Relaxed structures from a DFT study of interstitial H near the interface of amorphous Al2O3 on amorphous InGa3Zn2O8

They can include metastable forms and reference structures, such as a clean host or a free molecule. Learned potentials proposed many of the starting structures, and made any amorphous part.

A periodic cell (Al104Ga60HIn20O316Zn40, net moment 1 μB), relaxed in HSE06:
541
Lattice="11 11 0 -11 11 0 0 0 25.3497" pbc="T T T"
Ga -2.635 3.942 0.22
O -3.138 9.362 0.217
O 7.881 9.366 0.201
Ga -2.63 14.941 0.218
O 0.271 9.896 0.273
O 0.278 20.899 0.27
In 2.523 3.884 0.393
In 2.529 14.903 0.401
O -5.393 7.197 0.703
O 5.604 7.158 0.678
Zn -3.474 11.303 0.697
Zn 7.555 11.311 0.708
Zn -7.414 11.679 0.667
Zn 3.572 11.696 0.668
Ga -1.424 9.082 0.922
Ga -5.467 16.218 0.947
Ga 5.539 16.245 0.945
Ga -1.413 20.079 0.919
Ga 3.431 7.311 0.973
Ga 3.439 18.338 0.979
O 3.675 5.448 1.121
O -2.062 5.494 1.148
O -2.059 16.496 1.139
O 3.682 16.471 1.114
In -0.031 6.188 1.233
O 1.508 7.711 1.168
O -5.218 14.181 1.195
O 5.78 14.196 1.192
In -0.028 17.19 1.23
O 1.51 18.715 1.169
H 5.476 9.498 1.346
O -2.028 2.862 1.597
O -2.022 13.862 1.595
O 0.327 0.992 1.728
Zn -0.077 2.878 1.653
O -7.725 10.123 1.743
O 0.329 11.993 1.729
O -8.039 13.3 1.67
O 2.958 13.312 1.674
Zn -0.071 13.881 1.651
O 3.258 10.148 1.761
Zn -9.567 9.689 1.885
Zn 1.424 9.677 1.887
O -2.029 10.539 2.142
O 8.977 10.531 2.141
O -4.725 11.354 2.193
O 6.316 11.395 2.215
O 0.719 4.483 2.346
O -1.129 7.8 2.324
O 0.731 15.487 2.34
O -1.129 18.796 2.321
Ga -4.96 13.098 2.616
Ga 6.055 13.136 2.624
O 3.918 7.81 2.738
O -5.019 5.522 2.783
Zn -2.705 6.417 2.772
O -7.076 7.82 2.751
O -5.023 16.516 2.781
Zn -2.703 17.403 2.77
O -3.759 8.006 3.102
O 7.244 7.992 3.11
Ga -0.721 11.388 3.128
Ga 10.28 11.385 3.132
Zn -2.301 3.682 3.281
Ga -5.394 7.299 3.322
Ga 5.601 7.295 3.313
Zn -2.313 14.66 3.284
Ga -7.159 9.884 3.455
Ga 3.837 9.895 3.467
In -3.719 10.012 3.475
In 7.282 10.001 3.472
Ga -8.18 13.024 3.456
Ga 2.824 13.031 3.46
O 0.366 9.844 3.591
O 0.368 20.842 3.588
O 0.941 6.737 3.889
O -3.726 13.442 3.941
O -6.353 13.547 3.856
O 4.649 13.56 3.858
Zn -6.233 15.585 3.91
Zn 4.768 15.597 3.916
O 0.94 17.738 3.89
Ga -0.3 8.085 3.963
O 7.28 13.483 3.955
Ga -0.301 19.086 3.959
Ga 1.25 4.826 4.077
O -8.14 11.363 4.136
Ga 1.25 15.829 4.076
O 2.866 11.375 4.157
O -1.004 1.837 4.28
O -2.308 5.249 4.311
Zn 2.797 7.14 4.287
O -1.006 12.837 4.282
O -2.315 16.23 4.307
Zn 2.793 18.144 4.294
O 5.412 9.749 4.384
O -5.589 9.752 4.384
O 1.752 2.961 4.573
O 1.752 13.967 4.574
O 3.091 5.213 4.663
O 3.091 16.22 4.665
O -8.052 8.923 5.014
O 2.946 8.925 5.006
O -2.386 10.672 4.958
O 8.613 10.677 4.952
O -5.873 7.217 5.147
O 5.115 7.214 5.139
Zn -9.41 10.342 5.117
Zn 1.586 10.346 5.117
Ga -2.704 12.514 5.217
Ga 8.295 12.521 5.21
O -0.978 8.025 5.636
Ga -5.529 13.457 5.563
Ga 5.471 13.467 5.565
O -5.104 15.262 5.622
O 5.894 15.273 5.629
O -0.982 19.027 5.632
O 0.514 4.701 5.82
O 0.511 15.704 5.818
Zn -0.308 2.911 5.872
Zn -0.309 13.914 5.87
Ga -6.397 8.848 5.964
Ga 4.6 8.844 5.962
O -4.37 12.155 6.116
O 6.627 12.158 6.105
In -3.2 4.977 6.211
In -3.201 15.974 6.211
Zn 4.795 5.865 6.42
Zn 4.794 16.872 6.431
O -2.253 2.85 6.506
In 2.431 3.868 6.515
O -2.254 13.849 6.505
In 2.429 14.873 6.516
Zn -0.261 6.34 6.591
Zn -0.263 17.343 6.588
In -1.892 9.574 6.714
In 9.109 9.58 6.71
O 0.576 10.299 6.705
O -6.963 13.447 6.737
O 4.037 13.452 6.737
O 0.575 21.3 6.703
O -6.468 10.436 6.984
O 4.529 10.436 6.98
O -3.912 9.177 7.236
O 7.088 9.181 7.231
Ga -4.702 10.818 7.383
Ga 6.295 10.821 7.372
O 0.954 2.479 7.454
O -1.82 5.718 7.472
O 1.319 7.068 7.481
O 0.952 13.482 7.453
O -1.82 16.718 7.47
O 1.317 18.069 7.479
O 3.612 5.092 7.736
O -4.698 6.013 7.665
O 3.608 16.094 7.739
O -4.7 17.014 7.656
O -6.784 8.042 7.778
O 4.216 8.042 7.773
Ga 0.851 8.758 7.791
Zn -9.511 11.605 7.777
Zn 1.489 11.607 7.775
Ga 0.85 19.759 7.789
O -2.14 11.259 8.103
O 8.863 11.261 8.101
Ga -6.565 12.925 8.447
Ga 4.434 12.927 8.446
O -0.891 8.843 8.478
In -2.959 13.216 8.498
In 8.043 13.216 8.498
O -0.893 19.843 8.475
Zn 2.861 6.697 8.709
Ga -7.142 9.779 8.659
Ga 3.859 9.78 8.656
O -4.882 12.17 8.698
O 6.118 12.17 8.692
Zn 2.858 17.698 8.71
In -4.829 7.826 8.783
In 6.172 7.827 8.777
O -8.963 9.522 8.916
O 2.039 9.52 8.918
O -7.853 11.734 8.88
O 3.147 11.734 8.877
Ga -5.555 15.835 8.95
Ga 5.449 15.834 8.956
O -3.878 3.99 9.069
O -3.88 14.993 9.061
Ga 0.371 2.745 9.226
Zn -2.221 5.129 9.245
Ga 0.37 13.746 9.225
Zn -2.222 16.13 9.243
O -1.347 3.222 9.546
O -1.349 14.222 9.545
O -5.525 9.706 9.623
O 5.474 9.705 9.621
O 0.26 0.878 9.708
O 0.26 11.878 9.706
O -6.519 14.303 9.65
O 4.482 14.302 9.652
Ga -1.406 10.954 9.81
Ga 9.594 10.954 9.809
O 1.6 3.958 9.864
Ga -1.507 7.916 9.931
O 1.599 14.958 9.864
Ga -1.508 18.916 9.929
O -6.141 6.298 9.974
O 4.857 6.3 9.969
O -3.225 7.321 9.979
O -3.227 18.32 9.975
O -0.945 6.24 10.383
Zn -9.064 11.048 10.368
Zn 1.937 11.048 10.367
O -0.948 17.241 10.382
O 2.098 6.909 10.644
Zn -4.709 11.25 10.566
Zn 6.29 11.249 10.562
O -2.783 12.025 10.576
O 8.216 12.025 10.574
O 2.095 17.91 10.642
Ga 3.081 3.351 10.837
Ga 3.079 14.351 10.837
O -1.21 9.482 10.997
O -1.211 20.482 10.996
In 0.719 5.402 11.211
In 0.717 16.403 11.209
O -8.014 9.795 11.345
O 2.985 9.796 11.346
O -8.551 12.748 11.518
O 2.449 12.748 11.518
In -1.839 2.605 11.693
In -1.839 13.606 11.693
Zn -3.156 17.316 11.749
Zn -3.155 6.315 11.751
Ga 4.444 6.363 11.772
Ga 4.446 17.361 11.776
Ga 2.202 8.277 11.907
Ga 2.202 19.276 11.906
O 3.576 4.66 12.05
O -0.018 3.553 12.077
O -5.669 12.018 12.079
O 5.332 12.017 12.077
O -0.02 14.554 12.075
O -2.81 15.453 12.149
O 3.576 15.659 12.051
O -2.809 4.453 12.15
O -4.917 6.91 12.424
O 6.081 6.911 12.421
Zn -7.31 11.143 12.54
Zn 3.691 11.142 12.54
O -0.694 1.065 12.822
Ga 1.084 1.535 12.805
O -0.693 12.066 12.823
Ga 1.086 12.533 12.806
Ga -1.138 9.105 12.854
Ga -1.138 20.105 12.853
O 3.502 7.464 12.987
O -2.493 7.847 12.972
O 0.634 8.326 13.001
O 3.502 18.463 12.987
O -2.495 18.848 12.97
O 0.634 19.326 13
O 0.668 5.649 13.31
O 0.668 16.65 13.31
Ga -4.795 12.852 13.425
Ga 6.204 12.851 13.424
O -9.013 11.059 13.522
O 1.989 11.058 13.524
Ga -4.25 8.24 13.553
Ga 6.749 8.24 13.552
O -2.953 13.102 13.624
O 8.046 13.101 13.624
O -4.992 14.659 13.705
O 6.007 14.658 13.703
Al -3.164 4.089 13.841
Al 0.151 4.064 13.842
Zn 4.135 4.135 13.784
O -4.423 10.032 13.799
O 6.576 10.032 13.799
Al -3.164 15.09 13.841
Al 0.151 15.064 13.84
Zn 4.134 15.132 13.785
O 1.375 2.799 14.047
O 1.375 13.8 14.047
Al 0.725 7.067 14.289
Al 0.725 18.068 14.288
O -1.274 10.025 14.442
O 9.727 10.025 14.442
O -1.457 4.026 14.604
Ga -1.539 11.945 14.582
Ga 9.46 11.944 14.582
O -1.456 15.027 14.602
O -3.485 5.605 14.806
Al -7.236 7.502 14.829
Al 3.765 7.503 14.83
O -3.485 16.607 14.805
O 4.224 5.708 15.028
O 4.224 16.708 15.027
O -5.207 7.613 15.106
O 5.794 7.613 15.106
O -7.59 9.304 15.1
O 3.411 9.304 15.102
O -5.461 12.357 15.133
O 5.538 12.356 15.132
Al -8.953 10.477 15.156
Al 2.049 10.476 15.159
O 2.117 6.815 15.282
O -0.646 7.287 15.337
Al -4.499 10.84 15.333
Al 6.5 10.839 15.333
O 2.116 17.815 15.281
O -0.646 18.288 15.336
O 3.33 3.436 15.521
O 3.329 14.435 15.521
Al -5.103 5.793 15.636
Al -5.102 16.794 15.637
Al -2.206 6.497 15.74
Al -2.206 17.498 15.74
Al 1.513 2.518 15.822
Al 1.512 13.519 15.823
O -0.426 1.912 15.88
O 0.858 4.299 15.892
Al 2.561 5.136 15.865
Al -1.014 9 15.944
O -2.907 11.379 15.917
O 8.092 11.378 15.918
O -0.426 12.913 15.88
O 0.857 15.299 15.893
Al 2.56 16.136 15.865
Al -1.013 20.001 15.944
O 0.715 9.659 16.04
O 0.716 20.659 16.039
O -2.695 8.22 16.1
O -8.664 11.962 16.052
O 2.335 11.963 16.053
O -2.694 19.222 16.1
Al -6.164 13.704 16.175
Al 4.834 13.702 16.175
Al -1.131 3.571 16.384
Al -1.129 14.573 16.384
O -5.219 9.8 16.533
O 5.781 9.8 16.534
O -5.134 15.132 16.495
O 5.865 15.13 16.494
Al -4.365 8.214 16.748
Al -6.885 9.355 16.744
Al 4.116 9.355 16.747
Al 6.637 8.216 16.75
O -1.944 5.189 16.94
O -1.943 16.19 16.939
O -2.829 2.879 16.965
O -6.893 7.644 17.017
O 4.107 7.643 17.017
O -2.828 13.881 16.963
O -4.248 6.376 17.183
O -4.246 17.378 17.182
Al -3.611 4.428 17.366
Al -3.61 15.43 17.366
Al -2.942 12.219 17.479
Al 8.056 12.217 17.481
O 2.656 5.306 17.61
O -8.041 10.203 17.64
O 2.956 10.203 17.639
O 2.658 16.307 17.61
O 4.402 12.949 17.669
O -6.598 12.95 17.668
O 1.64 2.576 17.771
Al 1.208 9.631 17.771
O 1.64 13.577 17.772
Al 1.21 20.631 17.771
Al -8.224 12.033 17.913
Al 2.775 12.033 17.914
Al 2.938 6.977 18.148
O -0.719 9.129 18.108
Al 2.939 17.977 18.149
O -0.717 20.13 18.107
O -0.576 3.485 18.197
O 1.486 7.967 18.237
O -0.576 14.486 18.197
O 1.487 18.967 18.237
Al 1.276 4.346 18.335
O -4.365 11.622 18.335
O 6.634 11.621 18.339
Al 1.278 15.346 18.336
Al 0.027 1.817 18.528
O -4.067 8.535 18.476
O 6.934 8.536 18.478
O -1.536 11.833 18.478
O 9.466 11.832 18.477
Al 0.027 12.818 18.529
O 0.215 5.745 18.595
O -10.005 11.224 18.579
O 0.992 11.224 18.579
O 0.217 16.745 18.596
Al -3.657 6.835 18.938
Al -3.656 17.836 18.94
Al -1.44 5.073 18.952
Al -0.157 7.449 18.957
Al -1.438 16.074 18.953
Al -0.156 18.45 18.957
O -3.396 4.789 19.087
O -1.912 6.875 19.084
O -3.394 15.791 19.087
O -1.91 17.877 19.084
Al -5.765 12.557 19.212
Al 5.234 12.554 19.214
Al -1.441 10.267 19.338
Al 9.561 10.267 19.338
Al -4.527 10.064 19.392
Al 6.472 10.061 19.401
O -6.189 9.364 19.637
O 4.806 9.364 19.632
O -7.505 11.941 19.665
O 3.493 11.939 19.666
O 3.553 6.801 19.773
O 3.555 17.801 19.773
O 1.971 4.256 20.066
O -4.947 6.442 20.095
O 6.051 6.441 20.093
O -4.938 13.914 20.131
O 6.057 13.913 20.136
O 1.976 15.256 20.066
O 0.574 1.908 20.242
O -2.934 10.095 20.216
O 8.069 10.102 20.218
O 0.574 12.909 20.243
Al -9.915 11.162 20.471
Al 1.083 11.163 20.47
Al -4.763 15.702 20.526
Al 6.237 15.701 20.526
Al -6 7.841 20.623
Al 4.997 7.84 20.619
O -8.805 9.751 20.589
O 2.192 9.75 20.588
O -5.189 11.467 20.623
O 5.808 11.466 20.626
O -1.125 4.71 20.676
O 0.277 7.506 20.677
Al -7.128 10.475 20.669
Al 3.869 10.473 20.67
O -1.124 15.711 20.677
O 0.278 18.508 20.677
Al 3.033 5.499 20.816
O -0.462 10.337 20.767
Al 3.033 16.501 20.818
O -0.46 21.336 20.767
Al 1.398 3.043 21.241
Al 1.399 14.044 21.24
O 4.455 4.593 21.38
O 4.456 15.6 21.39
Al 0.135 5.835 21.527
Al 1.819 8.157 21.526
Al -4.331 12.82 21.478
Al 6.665 12.818 21.482
Al 0.133 16.838 21.53
Al 1.819 19.158 21.526
O -4.654 8.61 21.578
O 6.348 8.617 21.561
O 1.892 6.258 21.919
O -7.316 8.209 21.873
O 3.683 8.213 21.871
Al -3.294 9.583 21.877
Al 7.707 9.586 21.878
O 1.891 17.259 21.92
O -3.727 4.882 22.032
O -2.658 13.353 21.975
O 8.34 13.353 21.976
O -3.727 15.883 22.032
Al -2.04 4.222 22.143
Al -2.041 15.225 22.144
O -8.229 13.452 22.25
O -9.903 11.412 22.267
O 1.097 11.411 22.266
O 2.771 13.452 22.251
O 0.503 3.989 22.392
O 0.506 14.992 22.391
O -6.997 10.938 22.475
O 4.002 10.939 22.476
Al -0.281 10.184 22.582
Al -0.281 21.184 22.581
O -1.81 9.063 22.707
Al -6.778 14.384 22.651
Al 4.221 14.384 22.655
O -1.81 20.064 22.707
O -1.127 6.041 22.764
O -3.801 11.106 22.839
O 7.197 11.109 22.84
O -5.291 13.447 22.84
O 5.708 13.448 22.845
O -1.132 17.043 22.763
O 0.906 8.835 23.032
Al -8.431 11.826 23.034
Al 2.567 11.825 23.035
O 0.908 19.837 23.03
Al -4.347 5.776 23.437
O -5.913 6.409 23.419
O 5.08 6.397 23.393
Al -4.35 16.774 23.441
Al -1.67 7.482 23.537
Al -6.707 7.926 23.473
Al 4.292 7.915 23.469
Al -5.533 10.819 23.507
Al 5.464 10.817 23.51
Al -2.472 12.364 23.459
Al 8.526 12.365 23.461
Al -1.677 18.483 23.541
O -1.679 3.781 23.941
O -0.97 11.48 23.865
O 10.029 11.482 23.866
O -1.676 14.779 23.939
O -3.342 7.121 24.021
O -3.348 18.122 24.027
Al 0.086 3.975 24.063
O 5.47 9.146 24.11
O -5.534 9.156 24.124
Al 0.089 14.97 24.062
O -6.889 14.481 24.41
O 4.108 14.48 24.414
O -8.035 8.035 24.63
O 2.965 8.024 24.63
O -8.85 11.559 24.687
O 2.146 11.552 24.687
O -4.304 4.599 24.826
Al 1.126 8.394 24.772
Al -5.231 13.59 24.761
Al 5.763 13.587 24.767
O -4.306 15.582 24.822
Al 1.13 19.396 24.771
O -5.827 11.861 24.897
O 5.167 11.859 24.902
O -3.417 12.904 24.863
O 7.58 12.908 24.864
O 0.967 5.152 25.012
O -0.66 7.708 24.981
Al -4.35 8.197 25.045
O 0.969 16.151 25.009
O -0.655 18.708 24.978
O 0.562 2.599 25.064
Al 6.649 8.203 25.06
O 0.562 13.596 25.062
Al 0.44 0.754 25.214
Al 0.436 11.753 25.215
